Relaxed point defects in TaVI6 (R3)

Each is one defect in a periodic cell, named by the atoms that it adds and removes. Nearby atoms may have rearranged, and its site needn't be the most stable one. Unless it was free, the lattice is the bulk crystal's, which may come from another functional.

One Ta vacancy (I48Ta7V8, net moment 27 μB), relaxed in r2SCAN:
63
Lattice="7.2052 12.4798 0 0 -24.9596 0 0 8.3199 -13.9108" pbc="T T T"
I 1.437 -14.599 -12.151
I 4.72 -3.936 -12.151
I 1.049 6.055 -12.151
I 1.345 -10.238 -12.05
I 0.989 -6.196 -12.05
I 4.871 3.955 -12.05
I 4.874 -8.476 -12.028
I 1.277 -2.209 -11.988
I 4.633 0.017 -12.028
I 1.274 2.21 -11.988
I 4.903 8.459 -12.028
I 4.654 12.478 -11.988
Ta 3.632 -10.413 -10.442
V 0 -8.32 -10.433
V 3.785 -2.187 -10.442
Ta 3.577 2.061 -10.442
V 0.002 4.371 -10.442
Ta 7.202 8.352 -10.442
V 3.419 10.296 -10.442
I 2.57 -12.457 -8.855
I 2.298 -4.026 -8.855
I 2.555 -0.006 -8.893
I 2.338 4.003 -8.855
I 5.922 10.27 -8.893
I 5.933 14.696 -8.893
I 2.346 -8.522 -8.825
I 6.161 -6.402 -8.76
I 5.785 -2.134 -8.76
I 5.857 2.229 -8.825
I 6.207 6.292 -8.825
I 2.464 8.537 -8.76
I 1.266 -18.899 -5.088
I 1.324 -14.414 -5.088
I 4.887 -12.644 -5.077
I 0.982 -10.388 -5.097
I 4.944 -8.174 -5.07
I 1.3 -6.435 -5.097
I 4.616 -4.127 -5.088
I 1.301 -1.925 -5.077
I 4.859 -0.195 -5.07
I 1.017 2.089 -5.077
I 4.923 4.343 -5.097
I 4.607 8.369 -5.07
Ta 0.004 -20.802 -3.464
Ta 3.603 -14.555 -3.464
Ta 0 -8.32 -3.484
V 3.622 -6.234 -3.472
Ta 3.598 -2.082 -3.464
V 7.201 -0.02 -3.472
V 3.588 6.254 -3.472
V 0 0 -3.441
I 2.584 -16.603 -1.851
I 2.328 -12.632 -1.862
I 2.283 -8.167 -1.869
I 5.945 -6.416 -1.851
I 2.571 -4.148 -1.862
I 5.881 -1.94 -1.851
I 6.196 2.107 -1.869
I 2.307 4.3 -1.862
I 5.932 6.061 -1.869
I 6.225 -10.349 -1.833
I 2.335 -0.216 -1.833
I 5.85 10.565 -1.833
